Relaxed surfaces of Li4BiFeTe2O12 (P1)

Miller indices refer to the conventional cell with roughly a = 5.2 Å, b = 5.5 Å, c = 7.6 Å, alpha = 86.1°, beta = 90.0°, gamma = 89.8°. A slab's termination, or an adsorbate's site, needn't be the most stable one. Unless it was free, the lattice is the bulk crystal's, which may come from another functional.

A (-111) slab (8 Bi, 8 Fe, 32 Li, 96 O and 16 Te atoms, net moment 1.3 μB), relaxed in r2SCAN with the first 62 atoms held:
160
Lattice="8.9066 0 0 -2.9824 13.7461 0 0 0 28.2" pbc="T T F"
O 0.263 6.222 11.638
O 3.225 13.095 11.638
O 2.869 6.137 11.756
O 6.113 6.06 11.841
O 0.168 12.933 11.841
O 5.831 13.01 11.756
Bi 4.646 0.638 11.94
Bi -1.299 7.511 11.94
Te 6.098 4.089 11.96
Te 0.153 10.962 11.96
O 0.392 2.232 12.226
O 3.354 9.105 12.226
O 6.038 2.189 12.333
Li 0.235 4.326 12.257
O 0.093 9.062 12.333
Li 3.197 11.199 12.257
Li 7.765 1.054 12.442
Li 1.82 7.927 12.442
O 3.183 2.064 12.462
O 6.145 8.937 12.462
O 4.769 4.415 13.31
O -1.175 11.288 13.31
O 7.456 4.295 13.36
O 1.512 11.168 13.36
O 1.774 4.084 13.559
Fe 3.084 5.528 13.59
O 4.736 10.957 13.559
Fe 6.046 12.401 13.59
Te 1.642 2.161 13.657
Te 4.604 9.034 13.657
O 1.415 0.303 13.918
O 4.377 7.176 13.918
O 4.69 0.233 14.032
O -1.255 7.106 14.032
O 7.527 0.069 14.164
Li 5.902 6.068 14.168
O 1.583 6.942 14.164
Li -0.042 12.941 14.168
Li 4.497 2.774 14.294
Li -1.448 9.647 14.294
O 0.253 2.375 15.039
O 3.215 9.248 15.039
O 6.102 2.213 15.242
O 2.858 2.291 15.157
O 0.158 9.086 15.242
O 5.82 9.164 15.157
Bi 7.597 3.665 15.341
Bi 1.653 10.538 15.341
Te 6.087 0.243 15.361
Te 0.143 7.116 15.361
O 3.343 5.259 15.627
O -2.602 12.132 15.627
Li 0.225 0.48 15.658
O 0.082 5.215 15.734
Li 3.187 7.353 15.658
O 3.044 12.088 15.734
Li 1.809 4.081 15.843
Li 4.772 10.954 15.843
O 6.134 5.09 15.863
O 0.19 11.963 15.863
O 4.759 0.568 16.711
O -1.186 7.441 16.711
O 2.467 0.433 7.286
O 4.683 7.663 7.3
Bi -1.512 12.237 7.347
O 4.793 2.021 7.704
O 7.523 2.819 7.854
Li 1.143 4.409 7.935
O 0.076 11.376 8.111
O 2.656 3.359 8.162
Li 2.986 7.811 8.178
O 6.358 9.714 8.163
O -0.236 3.073 8.367
Bi 4.66 4.557 8.427
Li 4.593 10.823 8.445
Te 3.177 1.599 8.535
Li 6.175 1.059 8.651
Te 5.862 7.98 8.666
O 2.948 9.797 8.653
O 0.492 5.945 8.788
O 6.297 6.146 8.784
O 3.484 12.803 8.779
Li 1.805 11.6 8.887
O 3.161 5.951 9.007
Li -0.684 9.929 9.119
O -2.703 12.596 9.123
Li -1.105 5.349 9.481
O 1.764 1.367 9.791
O 4.419 0.934 9.879
O -1.528 8.215 9.959
O 7.742 1.085 10.112
O 4.664 8.268 10.071
Te 1.663 6.05 10.224
O 1.827 7.958 10.167
Te 4.643 12.901 10.236
Fe 0.217 2.439 10.313
Fe 3.063 9.471 10.299
O 4.761 3.985 10.55
O 4.465 10.985 10.516
O 1.451 4.155 10.566
O -1.111 10.962 10.634
Li -1.418 13.03 10.626
O 7.534 3.924 10.747
O 1.661 10.779 10.775
Li 6.122 10.168 10.94
Li 3.063 3.701 11.439
Li 4.474 6.997 11.434
O 7.422 0.401 16.792
O 1.435 7.274 16.825
O 1.782 0.245 16.918
Fe 3.04 1.763 16.995
O 4.784 7.127 16.956
Fe 6.057 8.606 16.975
Te -1.364 12.075 17.036
Te 4.59 5.182 17.064
O 4.433 3.308 17.319
O -1.507 10.219 17.35
O 7.66 3.167 17.415
O 1.75 10.126 17.437
Li 5.926 2.141 17.475
O 1.597 3.046 17.516
Li 7.469 5.724 17.493
Li 0.041 9.025 17.478
O 4.647 10.029 17.526
Li 1.532 12.625 17.481
O -0.024 5.178 18.521
O 3.337 5.433 18.458
O 5.904 5.366 18.519
O 3.033 12.119 18.495
O -0.075 12.298 18.499
O -2.652 12.376 18.47
Te 0.179 3.293 18.829
Te 3.214 10.18 18.761
Bi 4.546 13.565 18.834
Bi 1.558 6.599 18.924
Li 1.648 0.331 18.965
Li 4.668 7.246 19.019
O 0.045 1.341 19.121
O 3.213 1.368 19.097
Li 6.018 10.593 19.112
O 5.946 1.202 19.249
Li 3.03 3.59 19.154
O 3.143 8.368 19.168
O 6.186 8.453 19.174
O 0.027 8.298 19.252
Fe 6.08 4.294 20.002
O 7.602 3.412 20.114
O 1.429 3.567 20.139
Fe 0.389 11.496 20.058
O 1.772 10.412 20.184
O 4.404 10.642 20.197
Te 4.487 1.33 20.437
O 4.608 3.277 20.399
Te -1.348 8.588 20.419
O -1.159 10.48 20.428
O 1.167 12.842 20.803
O 4.545 12.902 20.777
Li 3.008 11.805 21.071
O 6.152 5.625 21.447
O 5.159 6.397 21.399
